Relaxed point defects in BaTaNbSe4 (Pbcm)

Each is one defect in a periodic cell, named by the atoms that it adds and removes. Nearby atoms may have rearranged, and its site needn't be the most stable one. Unless it was free, the lattice is the bulk crystal's, which may come from another functional.

Ba in place of one Se atom (Ba17Nb16Se63Ta16, charge -1, atomic moments summing to 0.4 μB), loosely relaxed in r2SCAN:
112
Lattice="0 0 -14.1515 12.292 0 -7.0758 0 -16.2736 0" pbc="T T T"
Se 12.276 -13.809 -21.205
Se 9.283 -13.788 -19.471
Nb 11.259 -12.131 -19.452
Ba 11.094 -8.116 -19.461
Se 9.337 -2.417 -19.485
Se 9.116 -10.537 -19.392
Se 6.141 -13.92 -17.68
Ta 8.17 -12.246 -17.671
Ta 10.293 -4.051 -17.706
Se 12.277 -10.524 -17.649
Ba 11.371 -16.266 -16.121
Ba 7.405 -8.153 -16.005
Se 3.183 -5.732 -15.96
Se 9.251 -2.386 -15.957
Se 9.173 -13.9 -15.891
Nb 5.1 -12.278 -15.902
Nb 11.282 -12.257 -15.917
Se 9.251 -10.649 -15.892
Se 9.317 -5.659 -15.919
Nb 7.203 -4.03 -15.93
Ba 4.861 -0.01 -15.874
Ta 2.029 -12.165 -14.154
Se 6.157 -10.523 -14.237
Se 0.011 -5.751 -14.151
Se 6.199 -5.692 -14.184
Ta 4.129 -4.086 -14.172
Se 12.28 -13.899 -14.146
Ta 8.132 -12.223 -14.116
Ta 10.265 -4.024 -14.134
Se 6.124 -2.411 -14.137
Se 6.095 -13.873 -13.998
Ba 8.256 -0.067 -13.866
Ba 1.306 -16.224 -12.467
Ba 5.011 -8.087 -12.471
Se 3.168 -13.742 -12.363
Nb 11.193 -12.213 -12.375
Nb 5.076 -12.013 -12.41
Se 9.106 -10.538 -12.386
Se 2.942 -10.428 -12.429
Ba 11.089 -8.145 -12.41
Se 3.064 -5.702 -12.397
Se 9.184 -5.688 -12.404
Nb 1.062 -4.073 -12.414
Nb 7.182 -4.026 -12.37
Se 3.173 -2.448 -12.412
Se 9.305 -2.438 -12.277
Se 9.056 -13.797 -12.206
Ba 6.058 -14.985 -10.778
Se 0.078 -13.787 -10.676
Ta 2.076 -12.11 -10.652
Se 0.065 -2.438 -10.675
Se 12.204 -13.831 -10.563
Se 12.273 -10.577 -10.625
Se 6.101 -10.421 -10.643
Se 0.026 -5.711 -10.622
Se 6.164 -5.716 -10.639
Ta 4.157 -4.062 -10.639
Ta 10.257 -4.123 -10.588
Se 6.155 -2.367 -10.603
Ta 8.083 -12.047 -10.494
Se 12.253 -2.462 -10.538
Se 3.141 -13.817 -9.014
Se 9.047 -13.788 -8.854
Nb 5.257 -12.137 -8.902
Nb 1.065 -4.062 -8.855
Nb 7.166 -4.092 -8.858
Se 3.092 -2.418 -8.934
Ba 10.977 -16.247 -8.755
Nb 11.213 -12.188 -8.82
Se 3.15 -10.564 -8.82
Se 9.273 -10.472 -8.795
Ba 7.248 -8.157 -8.803
Ba 1.23 -8.148 -8.837
Se 9.276 -5.755 -8.825
Se 3.175 -5.678 -8.844
Se 9.189 -2.497 -8.841
Ba 4.084 -16.221 -7.321
Se 6.22 -13.87 -7.19
Ta 2.061 -12.267 -7.121
Ta 8.171 -12.144 -7.067
Se 0.02 -10.615 -7.072
Se 12.283 -10.527 -7.087
Se 0.004 -5.677 -7.077
Ta 10.271 -4.097 -7.077
Ta 4.115 -4.002 -7.087
Se 0.013 -2.379 -7.095
Se 6.178 -2.381 -7.128
Se 6.113 -10.535 -7.027
Se 6.123 -5.679 -7.044
Ba 7.447 -16.228 -5.32
Se 3.053 -13.908 -5.291
Nb 5.111 -12.264 -5.328
Se 2.988 -10.647 -5.326
Se 9.175 -5.673 -5.29
Se 3.042 -5.627 -5.332
Nb 1.018 -4.015 -5.303
Nb 7.184 -4.001 -5.312
Se 3.101 -2.352 -5.296
Ba 4.895 -8.133 -5.247
Ba 0.874 -16.256 -5.124
Se 0.019 -5.745 -3.567
Se 6.162 -5.663 -3.555
Ta 4.119 -4.032 -3.551
Ta 1.998 -12.243 -3.536
Se 6.117 -10.631 -3.53
Se 6.149 -2.358 -3.541
Se 3.112 -10.613 -1.815
Ba 1.2 -8.176 -1.772
Nb 1.043 -4.133 -1.769
Se 3.018 -2.469 -1.767
Se 2.945 -13.865 -1.74
Se 0.016 -2.444 -0.028

Ta in place of one Ba atom (Ba15Nb16Se64Ta17, charge +1, atomic moments summing to 1.3 μB), loosely relaxed in r2SCAN:
112
Lattice="0 0 -14.1515 12.292 0 -7.0758 0 -16.2736 0" pbc="T T T"
Se 9.242 -13.806 -19.458
Nb 11.232 -12.157 -19.463
Ba 11.101 -8.146 -19.462
Se 9.317 -2.401 -19.464
Ta 8.155 -12.205 -17.693
Se 6.115 -10.562 -17.667
Se 12.274 -10.552 -17.679
Se 6.175 -5.698 -17.702
Ta 10.283 -4.044 -17.706
Se 6.174 -2.41 -17.68
Ba 11.186 -16.225 -16.059
Nb 11.24 -12.247 -15.952
Ba 4.939 -16.245 -15.921
Se 9.121 -13.865 -15.929
Nb 5.075 -12.246 -15.922
Se 3.088 -10.597 -15.914
Se 9.236 -10.606 -15.917
Ba 7.334 -8.172 -15.902
Se 3.177 -5.695 -15.918
Se 9.326 -5.698 -15.932
Nb 7.216 -4.073 -15.926
Se 9.228 -2.43 -15.931
Se 12.26 -13.846 -14.154
Ta 8.156 -12.219 -14.155
Se 12.256 -10.566 -14.177
Ta 4.135 -4.024 -14.164
Ta 10.283 -4.048 -14.159
Se 6.19 -2.399 -14.175
Se 0.003 -13.853 -14.063
Se 6.115 -13.867 -14.145
Ta 2.004 -12.222 -14.142
Se 6.103 -10.599 -14.145
Se 0.034 -5.687 -14.137
Se 6.167 -5.683 -14.14
Se 0.046 -2.399 -14.123
Ba 7.355 -16.232 -12.383
Se 2.948 -13.941 -12.382
Se 9.242 -13.817 -12.382
Nb 5.027 -12.248 -12.387
Nb 11.229 -12.175 -12.388
Se 2.964 -10.585 -12.383
Se 9.104 -10.561 -12.382
Ba 4.947 -8.165 -12.385
Ba 11.101 -8.145 -12.386
Se 9.211 -5.664 -12.389
Se 3.097 -5.644 -12.389
Nb 1.098 -4.017 -12.385
Nb 7.21 -4.018 -12.385
Se 9.329 -2.404 -12.387
Se 3.184 -2.336 -12.383
Ta 1.149 -0.802 -12.403
Se 0.002 -13.854 -10.705
Se 0.051 -2.389 -10.652
Se 6.114 -13.867 -10.623
Se 12.261 -13.843 -10.616
Ta 2.004 -12.223 -10.628
Ta 8.157 -12.221 -10.616
Se 6.102 -10.6 -10.623
Se 12.254 -10.566 -10.591
Se 0.037 -5.687 -10.639
Se 6.17 -5.686 -10.634
Ta 4.135 -4.028 -10.604
Ta 10.283 -4.049 -10.612
Se 6.19 -2.404 -10.596
Ba 4.939 -16.246 -8.851
Se 3.087 -10.598 -8.851
Ba 7.334 -8.172 -8.868
Se 3.178 -5.698 -8.855
Nb 1.076 -4.068 -8.858
Se 2.947 -13.857 -8.842
Se 9.119 -13.868 -8.837
Nb 5.074 -12.247 -8.849
Nb 11.238 -12.248 -8.82
Se 9.234 -10.607 -8.846
Ba 1.196 -8.165 -8.843
Se 9.326 -5.703 -8.847
Nb 7.217 -4.077 -8.841
Se 3.067 -2.437 -8.834
Se 9.227 -2.429 -8.849
Ba 11.189 -16.224 -8.71
Se 6.113 -13.846 -7.059
Ta 2.005 -12.2 -7.082
Ta 8.153 -12.207 -7.077
Se 6.115 -10.563 -7.101
Se 12.274 -10.553 -7.09
Se 0.029 -5.686 -7.07
Se 6.176 -5.701 -7.071
Ta 4.139 -4.053 -7.077
Ta 10.279 -4.046 -7.07
Se 0.019 -2.402 -7.106
Se 6.176 -2.41 -7.093
Ba 1.155 -16.228 -5.309
Ba 7.338 -16.223 -5.309
Se 3.08 -13.81 -5.307
Nb 5.079 -12.168 -5.311
Se 2.959 -10.546 -5.308
Se 9.097 -10.544 -5.308
Ba 4.96 -8.141 -5.31
Se 3.06 -5.661 -5.311
Se 9.212 -5.664 -5.313
Nb 1.058 -4.015 -5.309
Nb 7.209 -4.027 -5.308
Se 3.173 -2.399 -5.313
Se 6.115 -13.844 -3.557
Se 0.029 -5.687 -3.552
Ta 2.007 -12.2 -3.538
Ta 4.137 -4.051 -3.54
Se 0.017 -2.402 -3.517
Se 2.948 -13.856 -1.773
Ba 1.196 -8.164 -1.777
Nb 1.073 -4.066 -1.761
Se 3.065 -2.433 -1.787

Ta in place of one Ba atom (Ba15Nb16Se64Ta17, charge -1, atomic moments summing to 2.6 μB), relaxed in r2SCAN:
112
Lattice="0 0 -14.1515 12.292 0 -7.0758 0 -16.2736 0" pbc="T T T"
Nb 11.255 -12.173 -19.498
Ba 11.08 -8.126 -19.465
Se 9.312 -2.402 -19.467
Se 9.195 -5.659 -19.436
Ta 8.173 -12.23 -17.721
Se 12.289 -10.567 -17.706
Se 6.157 -5.699 -17.686
Ta 10.293 -4.027 -17.692
Se 6.147 -2.403 -17.676
Ba 11.217 -0.014 -16.087
Se 9.147 -13.888 -15.962
Nb 11.271 -12.27 -15.983
Se 9.255 -10.624 -15.954
Nb 5.093 -12.25 -15.944
Ba 7.348 -8.15 -15.901
Se 3.166 -5.693 -15.884
Se 9.303 -5.686 -15.937
Nb 7.189 -4.064 -15.915
Se 9.211 -2.422 -15.918
Ba 4.904 -0.015 -15.899
Se 6.131 -13.879 -14.166
Se 12.285 -13.862 -14.176
Ta 2.012 -12.21 -14.181
Ta 8.175 -12.236 -14.189
Se 6.128 -10.602 -14.169
Se 12.257 -10.573 -14.207
Se 6.146 -2.394 -14.151
Se 12.29 -2.418 -14.167
Se 0.011 -13.829 -14.127
Se 0.005 -5.744 -14.141
Se 6.125 -5.673 -14.142
Ta 10.259 -4.06 -14.15
Ta 4.087 -4.004 -14.122
Se 0.034 -2.449 -14.114
Ba 7.348 -16.261 -12.376
Se 2.977 -13.928 -12.402
Se 9.253 -13.834 -12.411
Nb 5.066 -12.243 -12.4
Nb 11.246 -12.19 -12.412
Se 2.993 -10.589 -12.414
Se 9.122 -10.577 -12.42
Ba 4.946 -8.132 -12.405
Ba 11.088 -8.129 -12.395
Se 9.172 -5.684 -12.388
Se 3.067 -5.65 -12.372
Nb 1.042 -4.068 -12.383
Nb 7.179 -4.025 -12.377
Se 9.307 -2.421 -12.375
Se 3.045 -2.304 -12.323
Ta 1.725 -16.23 -11.568
Se 0.064 -13.911 -10.763
Se 0.112 -2.374 -10.664
Se 6.132 -13.869 -10.633
Se 12.271 -13.853 -10.627
Ta 2.031 -12.205 -10.643
Ta 8.173 -12.225 -10.642
Se 6.129 -10.587 -10.65
Se 12.272 -10.56 -10.628
Se 0.001 -5.714 -10.621
Se 6.133 -5.692 -10.627
Se 12.289 -5.715 -10.624
Ta 10.252 -4.073 -10.606
Ta 4.097 -4.026 -10.602
Se 6.154 -2.41 -10.595
Se 12.281 -2.423 -10.58
Se 9.149 -13.873 -8.868
Se 2.971 -13.827 -8.858
Nb 5.095 -12.229 -8.874
Nb 11.25 -12.228 -8.854
Se 3.102 -10.574 -8.87
Se 9.236 -10.596 -8.876
Ba 7.315 -8.15 -8.876
Ba 4.845 -0.012 -8.926
Ba 1.186 -8.143 -8.847
Se 3.161 -5.711 -8.843
Se 9.297 -5.718 -8.833
Nb 1.036 -4.09 -8.848
Nb 7.191 -4.086 -8.837
Se 3.031 -2.471 -8.796
Se 9.209 -2.441 -8.838
Ba 11.224 -0.017 -8.639
Se 6.119 -13.857 -7.098
Ta 2.014 -12.191 -7.103
Ta 8.167 -12.217 -7.112
Se 6.133 -10.563 -7.111
Se 12.286 -10.537 -7.111
Se 0.001 -5.708 -7.063
Se 6.165 -5.712 -7.059
Ta 4.121 -4.08 -7.05
Ta 10.279 -4.067 -7.067
Se 6.141 -2.414 -7.094
Ba 1.142 -16.265 -5.301
Ba 7.321 -16.255 -5.338
Se 3.083 -13.819 -5.335
Se 9.254 -13.828 -5.346
Nb 5.095 -12.181 -5.333
Se 9.117 -10.567 -5.335
Se 2.981 -10.548 -5.33
Ba 4.969 -8.122 -5.305
Se 3.037 -5.687 -5.283
Nb 1.033 -4.037 -5.297
Nb 7.184 -4.026 -5.3
Se 3.15 -2.418 -5.296
Se 6.122 -13.865 -3.574
Ta 2.016 -12.201 -3.566
Se 6.142 -10.572 -3.537
Ta 4.114 -4.059 -3.522
Se 2.963 -13.851 -1.802
Se 3.105 -10.592 -1.795
Ba 1.203 -8.144 -1.803
Se 3.011 -2.44 -1.773
Nb 1.028 -4.1 -1.748

Ta in place of one Ba atom (Ba15Nb16Se64Ta17, charge -3, atomic moments summing to 2.5 μB), loosely relaxed in r2SCAN:
112
Lattice="0 0 -14.1515 12.292 0 -7.0758 0 -16.2736 0" pbc="T T T"
Se 12.278 -13.833 -21.104
Ba 11.097 -8.124 -19.454
Se 9.318 -2.441 -19.483
Se 9.256 -13.809 -19.416
Nb 11.241 -12.125 -19.406
Se 6.139 -13.848 -17.68
Ta 8.173 -12.204 -17.65
Se 6.13 -10.552 -17.656
Ta 10.277 -4.089 -17.704
Se 12.275 -10.506 -17.632
Ba 11.264 -0.023 -16.145
Se 9.157 -13.878 -15.898
Nb 5.11 -12.221 -15.894
Nb 11.259 -12.23 -15.908
Se 3.104 -10.59 -15.869
Se 9.248 -10.596 -15.876
Ba 7.336 -8.147 -15.917
Se 3.178 -5.753 -15.937
Se 9.309 -5.722 -15.928
Nb 7.2 -4.101 -15.929
Se 9.213 -2.44 -15.946
Ba 4.928 -0.048 -15.933
Ta 10.255 -4.067 -14.159
Se 6.135 -2.441 -14.177
Se 12.287 -2.412 -14.184
Ta 2.067 -15.436 -14.061
Se 6.12 -13.861 -14.127
Se 12.278 -13.866 -14.128
Ta 2.045 -12.21 -14.085
Ta 8.172 -12.228 -14.127
Se 6.144 -10.562 -14.134
Se 12.267 -10.56 -14.13
Se 0.007 -10.542 -14.133
Se 6.153 -5.719 -14.149
Se 12.288 -5.715 -14.138
Ta 4.095 -4.084 -14.146
Se 0.052 -2.496 -14.13
Nb 5.078 -12.189 -12.369
Nb 11.237 -12.194 -12.356
Se 9.119 -10.577 -12.353
Ba 4.984 -8.127 -12.377
Ba 11.075 -8.129 -12.373
Se 3.049 -5.726 -12.396
Se 9.171 -5.692 -12.402
Nb 1.043 -4.117 -12.396
Nb 7.181 -4.041 -12.391
Se 3.054 -2.395 -12.439
Se 9.298 -2.422 -12.389
Ba 7.303 -0.005 -12.409
Se 3.055 -13.854 -12.271
Se 9.24 -13.844 -12.349
Se 2.99 -10.538 -12.342
Ta 4.085 -4.049 -10.667
Se 0.032 -2.478 -10.677
Se 6.134 -13.858 -10.602
Se 12.266 -13.857 -10.573
Se 0.024 -13.804 -10.649
Ta 2.013 -12.165 -10.573
Ta 8.179 -12.222 -10.578
Se 6.136 -10.577 -10.583
Se 12.248 -10.556 -10.576
Se 0.003 -5.767 -10.617
Se 6.137 -5.701 -10.632
Ta 10.253 -4.084 -10.627
Se 6.134 -2.419 -10.616
Se 12.283 -2.444 -10.575
Se 3.161 -5.709 -8.874
Se 9.296 -5.735 -8.868
Nb 1.022 -4.11 -8.861
Nb 7.19 -4.095 -8.853
Se 3.019 -2.464 -8.868
Se 9.208 -2.46 -8.856
Ba 4.896 -0.017 -8.874
Se 9.149 -13.869 -8.801
Se 2.967 -13.828 -8.804
Nb 5.1 -12.235 -8.816
Nb 11.253 -12.229 -8.804
Se 3.114 -10.568 -8.788
Se 9.243 -10.59 -8.809
Ba 1.194 -8.137 -8.799
Ba 7.316 -8.148 -8.849
Ba 11.22 -0.039 -8.611
Se 6.135 -10.565 -7.06
Se 6.141 -5.715 -7.083
Ta 4.109 -4.068 -7.089
Ta 10.279 -4.099 -7.094
Se 6.148 -2.414 -7.104
Se 6.127 -13.864 -7.036
Ta 2.012 -12.195 -7.036
Ta 8.172 -12.211 -7.046
Se 3.074 -13.817 -5.264
Nb 5.089 -12.178 -5.28
Se 2.972 -10.543 -5.263
Se 9.1 -10.538 -5.272
Ba 4.958 -8.117 -5.293
Se 3.026 -5.693 -5.335
Se 9.178 -5.704 -5.326
Nb 7.185 -4.052 -5.326
Nb 1.03 -4.038 -5.313
Se 3.151 -2.419 -5.315
Ba 7.344 -0.006 -5.29
Ba 1.13 -0.004 -5.235
Se 0.002 -5.731 -3.571
Se 6.165 -5.725 -3.56
Ta 4.115 -4.094 -3.557
Ta 1.995 -12.19 -3.5
Se 6.152 -2.448 -3.544
Se 2.987 -13.867 -1.764
Ba 1.194 -8.159 -1.799
Nb 1.042 -4.142 -1.769
Se 3.036 -2.504 -1.782
Se 0.002 -5.782 -0.012

Ta in place of one Ba atom (Ba15Nb16Se64Ta17, charge -2, atomic moments summing to 3 μB), loosely relaxed in r2SCAN:
112
Lattice="0 0 -14.1515 12.292 0 -7.0758 0 -16.2736 0" pbc="T T T"
Se 12.276 -13.818 -21.11
Ba 11.093 -8.12 -19.453
Se 9.317 -2.441 -19.482
Se 9.255 -13.808 -19.412
Nb 11.241 -12.124 -19.406
Se 6.136 -13.849 -17.675
Se 6.131 -10.554 -17.657
Ta 10.276 -4.091 -17.705
Ta 8.17 -12.204 -17.649
Se 12.279 -10.508 -17.635
Ba 11.263 -0.025 -16.157
Se 9.158 -13.874 -15.896
Nb 5.113 -12.218 -15.894
Nb 11.26 -12.225 -15.91
Se 3.102 -10.591 -15.874
Se 9.245 -10.594 -15.877
Ba 7.333 -8.148 -15.919
Se 3.176 -5.753 -15.938
Se 9.307 -5.725 -15.93
Nb 7.199 -4.101 -15.93
Se 9.215 -2.443 -15.947
Ba 4.926 -0.051 -15.92
Se 6.152 -5.719 -14.151
Ta 10.255 -4.07 -14.161
Se 6.138 -2.444 -14.174
Se 12.288 -2.415 -14.185
Ta 2.049 -15.438 -14.064
Se 6.121 -13.857 -14.126
Se 12.276 -13.864 -14.131
Ta 2.042 -12.205 -14.087
Ta 8.172 -12.225 -14.125
Se 6.146 -10.565 -14.13
Se 12.272 -10.561 -14.129
Se 0.006 -10.542 -14.132
Se 12.286 -5.715 -14.142
Ta 4.096 -4.085 -14.145
Se 0.053 -2.496 -14.126
Nb 5.082 -12.19 -12.366
Nb 11.24 -12.193 -12.356
Ba 4.985 -8.126 -12.376
Ba 11.076 -8.126 -12.379
Se 3.052 -5.727 -12.396
Se 9.172 -5.694 -12.403
Nb 1.042 -4.121 -12.396
Nb 7.181 -4.046 -12.391
Se 3.055 -2.398 -12.437
Se 9.299 -2.426 -12.39
Ba 7.306 -0.004 -12.408
Se 3.049 -13.851 -12.275
Se 9.238 -13.837 -12.346
Se 9.121 -10.575 -12.349
Se 2.994 -10.539 -12.339
Ta 4.086 -4.051 -10.665
Se 0.034 -2.482 -10.679
Se 6.134 -13.856 -10.601
Se 12.267 -13.853 -10.572
Se 0.025 -13.8 -10.649
Ta 2.015 -12.163 -10.566
Ta 8.177 -12.219 -10.574
Se 6.136 -10.577 -10.581
Se 12.254 -10.556 -10.578
Se 0.001 -5.768 -10.616
Se 6.136 -5.703 -10.63
Ta 10.254 -4.087 -10.627
Se 6.137 -2.421 -10.618
Se 12.285 -2.446 -10.579
Se 3.161 -5.709 -8.875
Se 9.294 -5.735 -8.865
Nb 1.022 -4.11 -8.863
Nb 7.188 -4.094 -8.854
Se 3.018 -2.465 -8.87
Se 9.211 -2.462 -8.856
Ba 4.887 -0.02 -8.881
Se 9.152 -13.866 -8.8
Se 2.967 -13.828 -8.804
Nb 5.099 -12.234 -8.815
Nb 11.255 -12.222 -8.806
Se 3.115 -10.568 -8.785
Se 9.24 -10.591 -8.805
Ba 1.202 -8.138 -8.799
Ba 7.315 -8.149 -8.84
Ba 11.232 -0.042 -8.606
Se 6.136 -10.568 -7.058
Se 12.29 -5.78 -7.089
Se 6.14 -5.713 -7.085
Ta 4.109 -4.068 -7.092
Ta 10.278 -4.099 -7.092
Se 6.149 -2.415 -7.103
Se 6.125 -13.863 -7.037
Ta 2.015 -12.196 -7.036
Ta 8.171 -12.212 -7.043
Se 3.074 -13.819 -5.265
Nb 5.09 -12.181 -5.278
Se 2.977 -10.545 -5.266
Se 9.101 -10.539 -5.27
Ba 4.957 -8.115 -5.301
Se 3.028 -5.693 -5.337
Se 9.176 -5.703 -5.327
Nb 7.184 -4.053 -5.326
Nb 1.029 -4.042 -5.315
Se 3.149 -2.422 -5.317
Ba 7.345 -0.003 -5.289
Ba 1.133 -0.003 -5.24
Se 0.001 -5.733 -3.57
Se 6.163 -5.724 -3.561
Ta 4.115 -4.095 -3.559
Ta 1.999 -12.189 -3.506
Se 6.152 -2.447 -3.545
Se 2.986 -13.865 -1.763
Ba 1.193 -8.157 -1.791
Nb 1.04 -4.141 -1.768
Se 3.038 -2.507 -1.783

Ta in place of one Se atom (Ba16Nb16Se63Ta17, charge +1), loosely relaxed in r2SCAN:
112
Lattice="0 0 -14.1515 12.292 0 -7.0758 0 -16.2736 0" pbc="T T T"
Se 12.271 -13.85 -21.202
Se 9.229 -13.812 -19.456
Nb 11.227 -12.175 -19.461
Ba 11.109 -8.115 -19.462
Se 9.339 -2.378 -19.465
Se 12.271 -13.848 -17.716
Ta 8.158 -12.197 -17.694
Se 12.264 -10.567 -17.686
Ta 10.286 -4.028 -17.687
Se 6.151 -2.415 -17.675
Ba 4.93 -16.254 -15.965
Ba 7.36 -8.171 -15.97
Ba 11.096 -0.009 -15.953
Se 9.113 -13.857 -15.929
Nb 5.081 -12.232 -15.929
Nb 11.235 -12.241 -15.93
Se 3.079 -10.588 -15.919
Se 9.245 -10.599 -15.916
Se 9.307 -5.679 -15.937
Nb 7.165 -4.087 -15.903
Se 9.166 -2.43 -15.917
Se 3.072 -2.511 -15.842
Se 6.118 -13.85 -14.151
Ta 8.161 -12.213 -14.156
Se 6.133 -10.568 -14.179
Se 12.262 -10.572 -14.163
Ta 4.141 -4.276 -14.187
Ta 10.264 -4.038 -14.156
Se 0.081 -2.409 -14.163
Se 12.263 -13.855 -14.146
Ta 2.014 -12.205 -14.148
Se 6.246 -5.786 -14.134
Se 0.043 -5.661 -14.122
Se 12.283 -5.697 -14.133
Se 6.047 -2.421 -14.092
Ba 1.214 -16.24 -12.38
Ba 7.326 -16.22 -12.386
Se 3.105 -13.811 -12.38
Se 9.236 -13.824 -12.382
Nb 5.097 -12.175 -12.385
Nb 11.231 -12.185 -12.386
Se 2.975 -10.556 -12.382
Se 9.113 -10.564 -12.381
Ba 4.998 -8.177 -12.382
Ba 11.092 -8.146 -12.385
Se 3.031 -5.843 -12.39
Se 9.223 -5.655 -12.389
Nb 7.19 -4.057 -12.386
Nb 1.234 -3.965 -12.384
Ta 3.737 -2.428 -12.387
Se 9.292 -2.398 -12.389
Se 0.046 -5.663 -10.656
Se 6.045 -2.424 -10.683
Se 12.265 -13.854 -10.623
Se 6.12 -13.849 -10.616
Ta 2.014 -12.205 -10.619
Ta 8.162 -12.213 -10.611
Se 6.134 -10.568 -10.587
Se 12.261 -10.571 -10.603
Se 6.248 -5.784 -10.637
Se 12.285 -5.698 -10.642
Ta 4.14 -4.275 -10.586
Ta 10.265 -4.038 -10.618
Se 0.077 -2.411 -10.609
Ba 1.129 -8.173 -8.859
Nb 7.171 -4.087 -8.865
Se 3.074 -2.512 -8.935
Se 9.17 -2.428 -8.866
Ba 4.93 -16.256 -8.809
Se 2.96 -13.852 -8.845
Se 9.114 -13.858 -8.835
Nb 5.081 -12.232 -8.843
Nb 11.236 -12.242 -8.841
Se 3.08 -10.588 -8.842
Se 9.245 -10.6 -8.845
Ba 7.362 -8.171 -8.8
Se 9.312 -5.682 -8.842
Nb 1.049 -4.105 -8.837
Ba 11.1 -0.007 -8.82
Se 3.119 -5.8 -8.746
Se 6.121 -13.84 -7.059
Ta 2.007 -12.208 -7.077
Ta 8.157 -12.198 -7.075
Se 6.115 -10.559 -7.084
Se 12.265 -10.568 -7.081
Se 6.173 -5.692 -7.058
Ta 4.124 -4.066 -7.083
Ta 10.287 -4.025 -7.091
Se 0.02 -2.406 -7.1
Se 6.154 -2.413 -7.102
Ba 1.17 -16.245 -5.312
Ba 7.326 -16.245 -5.309
Se 3.086 -13.82 -5.305
Nb 5.08 -12.173 -5.31
Se 2.958 -10.557 -5.306
Se 9.113 -10.542 -5.306
Ba 4.916 -8.123 -5.311
Se 3.041 -5.655 -5.313
Se 9.229 -5.634 -5.315
Nb 1.041 -4.021 -5.309
Nb 7.214 -4.012 -5.311
Se 3.167 -2.402 -5.311
Se 6.123 -13.838 -3.556
Se 6.173 -5.691 -3.567
Ta 2.008 -12.207 -3.539
Se 6.113 -10.557 -3.532
Ta 4.123 -4.067 -3.537
Se 0.02 -2.404 -3.525
Se 3.118 -5.798 -1.878
Se 2.96 -13.851 -1.767
Ba 1.129 -8.173 -1.758
Nb 1.048 -4.103 -1.785

Ta in place of one Se atom (Ba16Nb16Se63Ta17, charge -1), relaxed in r2SCAN:
112
Lattice="0 0 -14.1515 12.292 0 -7.0758 0 -16.2736 0" pbc="T T T"
Se 12.289 -13.852 -21.182
Nb 11.218 -12.176 -19.462
Ba 11.1 -8.103 -19.459
Se 9.234 -5.634 -19.464
Se 9.341 -2.374 -19.462
Se 12.288 -13.852 -17.737
Ta 8.146 -12.2 -17.693
Se 12.238 -10.557 -17.686
Ta 10.309 -4.031 -17.693
Se 6.156 -2.421 -17.668
Ba 7.373 -8.166 -15.992
Ba 11.094 -0.012 -15.998
Ba 4.92 -16.261 -15.856
Se 9.1 -13.855 -15.921
Nb 5.071 -12.208 -15.927
Nb 11.231 -12.247 -15.935
Se 9.245 -10.598 -15.925
Se 9.337 -5.695 -15.947
Nb 7.192 -4.115 -15.916
Se 3.085 -2.512 -15.919
Se 9.174 -2.435 -15.93
Ta 4.248 -4.274 -14.364
Se 12.252 -13.868 -14.15
Ta 2 -12.166 -14.153
Ta 8.148 -12.191 -14.157
Se 12.244 -10.581 -14.157
Se 6.124 -10.521 -14.184
Ta 10.259 -4.037 -14.16
Se 0.097 -2.401 -14.159
Se 6.099 -13.803 -14.133
Se 6.293 -5.821 -14.148
Se 0.053 -5.695 -14.125
Se 12.278 -5.694 -14.129
Se 6.088 -2.423 -14.128
Ba 7.185 -16.266 -12.386
Se 9.189 -13.83 -12.383
Se 3.091 -13.731 -12.382
Nb 11.207 -12.2 -12.387
Nb 5.079 -12.113 -12.386
Se 9.11 -10.555 -12.383
Se 2.945 -10.498 -12.383
Ba 4.937 -8.101 -12.384
Ba 11.084 -8.133 -12.384
Se 9.22 -5.651 -12.389
Se 3.122 -5.636 -12.388
Nb 7.184 -4.053 -12.384
Nb 1.132 -3.991 -12.385
Ta 3.768 -2.612 -12.387
Se 9.281 -2.391 -12.388
Ba 1.457 -0.054 -12.38
Se 12.253 -13.867 -10.62
Se 6.099 -13.803 -10.638
Ta 2 -12.166 -10.618
Ta 8.148 -12.192 -10.614
Se 12.244 -10.581 -10.611
Se 6.124 -10.521 -10.584
Se 6.294 -5.821 -10.623
Se 0.054 -5.696 -10.648
Se 12.279 -5.693 -10.643
Ta 10.259 -4.038 -10.613
Se 0.094 -2.403 -10.611
Se 6.084 -2.423 -10.647
Ta 4.249 -4.272 -10.406
Ba 4.921 -16.263 -8.918
Se 2.956 -13.837 -8.86
Nb 7.194 -4.114 -8.856
Se 3.084 -2.512 -8.856
Se 9.102 -13.856 -8.846
Nb 5.071 -12.209 -8.847
Nb 11.232 -12.248 -8.836
Se 3.068 -10.567 -8.828
Se 9.245 -10.599 -8.841
Ba 1.096 -8.175 -8.848
Ba 7.375 -8.165 -8.778
Se 9.34 -5.694 -8.826
Nb 1.055 -4.113 -8.836
Se 9.177 -2.437 -8.846
Ba 11.099 -0.01 -8.771
Se 3.108 -5.846 -8.708
Se 6.106 -13.844 -7.076
Ta 1.995 -12.21 -7.079
Ta 8.146 -12.201 -7.077
Se 6.107 -10.556 -7.077
Se 12.239 -10.557 -7.082
Ta 4.134 -4.092 -7.052
Ta 10.314 -4.029 -7.077
Se 0.015 -2.407 -7.106
Se 6.158 -2.42 -7.106
Se 6.191 -5.713 -7.041
Ba 1.164 -16.263 -5.309
Ba 7.289 -16.261 -5.31
Se 3.073 -13.826 -5.307
Se 9.216 -13.819 -5.306
Nb 5.071 -12.18 -5.311
Se 2.948 -10.563 -5.308
Se 9.104 -10.545 -5.308
Ba 4.898 -8.115 -5.31
Se 3.022 -5.68 -5.313
Nb 1.043 -4.022 -5.308
Nb 7.22 -4.014 -5.309
Se 3.173 -2.41 -5.311
Se 6.191 -5.715 -3.584
Ta 4.134 -4.093 -3.567
Se 6.107 -13.844 -3.542
Ta 1.995 -12.21 -3.541
Se 6.106 -10.554 -3.542
Se 0.015 -2.408 -3.514
Se 3.109 -5.846 -1.917
Se 2.956 -13.836 -1.755
Se 3.067 -10.567 -1.786
Ba 1.096 -8.175 -1.773
Nb 1.059 -4.113 -1.78
